Relaxed surfaces of CuSiAsS (R3m)

Miller indices refer to the conventional cell with roughly a = 3.8 Å, c = 18.7 Å. A slab's termination, or an adsorbate's site, needn't be the most stable one. Unless it was free, the lattice is the bulk crystal's, which may come from another functional.

A (0001) slab (3 As, 3 Cu, 3 S and 3 Si atoms), relaxed in r2SCAN with the first 4 atoms held:
12
Lattice="3.7739 0 0 -1.887 3.2683 0 0 0 30.251" pbc="T T F"
Cu 0 2.179 13.237
S 0 0 13.89
Si 0 0 15.995
As 1.887 1.089 17.014
Cu 0 0 7.592
S 1.887 1.089 7.685
Si 1.887 1.089 9.853
As 0 2.179 10.851
Cu 1.887 1.089 19.441
S 0 2.179 20.046
Si 0 2.179 22.196
As 0 0 23.224

A (11-20) slab (7 As, 7 Cu, 7 S and 7 Si atoms), relaxed in r2SCAN:
28
Lattice="6.5409 0 0 -2.1775 6.1633 0 0 0 25.4618" pbc="T T F"
S 0.017 2.123 6.742
As 1.917 5.405 6.912
Cu 6.177 0.096 7.602
Si 1.529 3.235 7.625
Cu -0.768 3.005 8.717
As 3.286 2.277 8.936
Si 0.874 6.034 8.893
S -1.119 5.277 8.987
S 0.025 2.281 10.809
As 2.159 5.394 10.837
Cu -2.12 6.162 10.826
Si 2.026 2.999 10.859
As 3.319 2.277 12.731
Cu -0.953 3.082 12.731
S -1.139 5.366 12.731
Si 0.858 6.044 12.731
Si 2.026 2.999 14.602
As 2.159 5.394 14.624
Cu -2.12 6.162 14.635
S 0.025 2.281 14.653
As 3.286 2.277 16.526
S -1.119 5.277 16.475
Si 0.874 6.034 16.568
Cu -0.768 3.005 16.744
Si 1.529 3.235 17.836
Cu 6.177 0.096 17.86
As 1.917 5.405 18.55
S 0.017 2.123 18.72

A (01-18) slab (7 As, 7 Cu, 7 S and 7 Si atoms), relaxed in r2SCAN with the first 14 atoms held:
28
Lattice="3.7739 0 0 0 10.6769 0 0 0 27.3878" pbc="T T F"
S 0 9.297 10.846
As 0 3.981 10.878
Cu 1.887 8.03 10.942
Si 0 10.512 12.564
S 1.887 6.629 12.734
As 1.887 1.313 12.766
Cu 0 5.362 12.83
Si 1.887 7.845 14.452
S 0 3.961 14.622
Cu 1.887 2.694 14.718
As 0 9.322 14.654
Si 0 5.177 16.34
S 1.887 1.293 16.509
As 1.887 6.654 16.542
S 0 4.161 7.076
Cu 1.887 3.153 7.586
S 1.887 1.343 8.894
Si 0 5.373 8.851
As 1.887 6.783 8.899
Cu 0 0.324 9.451
Si 1.887 2.541 10.706
Cu 0 0.015 16.635
Cu 1.887 8.419 18.045
Si 1.887 2.594 18.194
As 0 4.064 18.446
S 0 9.401 18.543
Si 0 0.13 20.158
As 1.887 1.55 20.37

A (01-15) slab (6 As, 6 Cu, 6 S and 6 Si atoms), relaxed in r2SCAN with the first 8 atoms held:
24
Lattice="3.7739 0 0 1.887 8.2284 0 0 0 27.7816" pbc="T T F"
S 3.774 0.805 11.969
Cu 3.774 7.823 12.354
As 1.887 3.868 13.221
Si 3.774 2.383 13.363
S 3.774 6.87 14.419
Cu 1.887 5.66 14.803
As 3.774 1.704 15.67
Si 1.887 0.219 15.812
S 3.774 5.238 7.048
Cu 1.887 4.364 7.819
As 3.774 0.024 8.155
Si 3.774 6.864 8.446
S 1.887 2.968 9.551
Cu 3.774 1.687 9.852
As 3.774 6.054 10.749
Si 1.887 4.599 10.93
S 1.887 4.729 16.906
Cu 3.774 3.484 17.305
As 3.774 7.765 18.094
Si 1.887 6.298 18.333
Cu 1.887 1.595 19.168
S 3.774 2.669 19.451
As 1.887 5.796 20.655
Si 3.774 4.34 20.809
